Relaxed structures: Pmmn Cu3Al(100) on Pbcn Mo2C(010)

1 cell of Cu3Al(100) on 1 of Mo2C(010), with [001] along [100]; the film is strained by +5.0% and +2.2% in the plane and −1.9% along its normal. The learned potential PET-MAD placed the film on the substrate, for up to three pairs of terminations. DFT then relaxed up to 6 Å on each side of the interface, with the rest of the substrate held and the rest of the film rigid, and the same atoms of each slab alone.

The interface (6 Al, 8 C, 18 Cu and 16 Mo atoms), relaxed in r2SCAN+rVV10:
48
Lattice="4.7209 0 0 0 5.2073 0 0 0 35.84" pbc="T T F"
C 2.359 1.304 6.56
Mo 3.339 3.021 6.781
Mo 1.391 4.79 6.782
C 0.002 3.905 8.089
Mo 3.511 0.409 8.153
Mo 1.208 2.192 8.154
C 4.72 1.301 9.636
Mo 3.523 3.012 9.608
Mo 1.195 4.797 9.61
C 2.361 3.904 11.146
Mo 3.566 0.409 11.153
Mo 1.155 2.193 11.154
C 2.362 1.307 12.631
Mo 3.557 3.022 12.64
Mo 1.167 4.795 12.64
C 4.717 3.919 14.134
Mo 3.51 0.438 14.191
Mo 1.212 2.196 14.19
Mo 3.528 3.061 15.637
Mo 1.178 4.801 15.618
C 4.714 1.339 15.704
Mo 3.441 0.445 17.102
Mo 1.325 2.143 17.111
C 2.356 3.912 17.198
Al 0.909 4.623 18.568
Cu 3.313 3.529 18.895
Cu 0.04 1.617 19.241
Cu 2.411 1.254 19.354
Cu 1.224 3.319 20.847
Cu 3.513 4.825 20.992
Cu 1.119 0.657 21.248
Al 3.568 2.253 21.254
Cu 2.584 3.446 23.133
Al 0.234 4.578 23.117
Cu 2.726 0.8 23.154
Cu 0.396 2.05 23.173
Cu 1.141 0.776 25.18
Al 3.488 2.083 25.178
Cu 1.142 3.389 25.181
Cu 3.484 4.686 25.186
Cu 2.656 0.788 27.21
Cu 0.292 2.081 27.193
Cu 2.657 3.378 27.212
Al 0.299 4.686 27.22
Cu 1.141 0.788 29.219
Cu 1.14 3.376 29.218
Cu 3.501 4.687 29.23
Al 3.512 2.083 29.302

The strained slab of Pmmn Cu3Al(100) alone (6 Al and 18 Cu atoms), relaxed in r2SCAN+rVV10:
24
Lattice="4.7209 0 0 0 5.2073 0 0 0 24" pbc="T T F"
Cu 2.656 0.848 6.941
Cu 0.298 2.149 6.933
Cu 2.656 3.449 6.941
Al 0.273 4.753 6.86
Cu 1.153 0.837 8.944
Cu 1.153 3.461 8.943
Al 3.513 2.148 8.955
Cu 3.517 4.752 8.968
Cu 2.678 0.85 10.979
Cu 0.349 2.149 10.978
Cu 2.678 3.446 10.979
Al 0.323 4.752 10.983
Cu 1.147 0.842 13.014
Al 3.494 2.149 13.012
Cu 1.148 3.455 13.015
Cu 3.489 4.752 13.02
Cu 2.661 0.854 15.045
Cu 0.297 2.148 15.027
Cu 2.662 3.444 15.046
Al 0.305 4.753 15.054
Cu 1.147 0.855 17.053
Al 3.517 2.15 17.136
Cu 1.146 3.442 17.052
Cu 3.507 4.753 17.065

The interface (6 Al, 8 C, 18 Cu and 16 Mo atoms), relaxed in r2SCAN+rVV10:
48
Lattice="4.7209 0 0 0 5.2073 0 0 0 35.84" pbc="T T F"
C 2.359 3.9 6.503
Mo 3.609 0.239 6.836
Mo 1.107 2.352 6.838
C 2.36 1.297 8.034
Mo 1.098 4.793 8.05
Mo 3.623 3.008 8.05
Mo 3.509 0.425 9.626
Mo 1.21 2.175 9.625
C 0 3.903 9.635
C 0 1.301 11.094
Mo 3.513 3.016 11.092
Mo 1.206 4.793 11.095
Mo 3.568 0.426 12.643
Mo 1.146 2.182 12.647
C 2.357 3.908 12.639
C 2.355 1.306 14.129
Mo 3.591 3.027 14.078
Mo 1.12 4.791 14.073
Mo 3.463 0.404 15.676
Mo 1.23 2.202 15.666
C 0 3.915 15.689
Mo 3.474 2.902 16.973
Mo 1.229 4.923 16.982
C 4.689 1.302 17.175
Cu 2.625 0.863 19.048
Cu 0.258 1.814 19.053
Al 2.208 3.514 19.2
Cu 4.574 4.399 19.181
Al 0.934 0.597 21.11
Cu 3.286 2.042 21.106
Cu 0.851 3.179 21.204
Cu 3.246 4.648 21.216
Cu 2.419 0.705 23.195
Cu 0.033 1.924 23.192
Al 2.426 3.279 23.186
Cu 0.071 4.546 23.186
Al 0.871 0.672 25.22
Cu 3.246 1.978 25.223
Cu 0.866 3.275 25.228
Cu 3.245 4.572 25.222
Cu 2.396 0.671 27.235
Cu 0.04 1.967 27.254
Al 2.403 3.276 27.262
Cu 0.038 4.585 27.253
Al 0.894 0.673 29.344
Cu 3.244 1.965 29.26
Cu 0.884 3.276 29.273
Cu 3.245 4.585 29.261
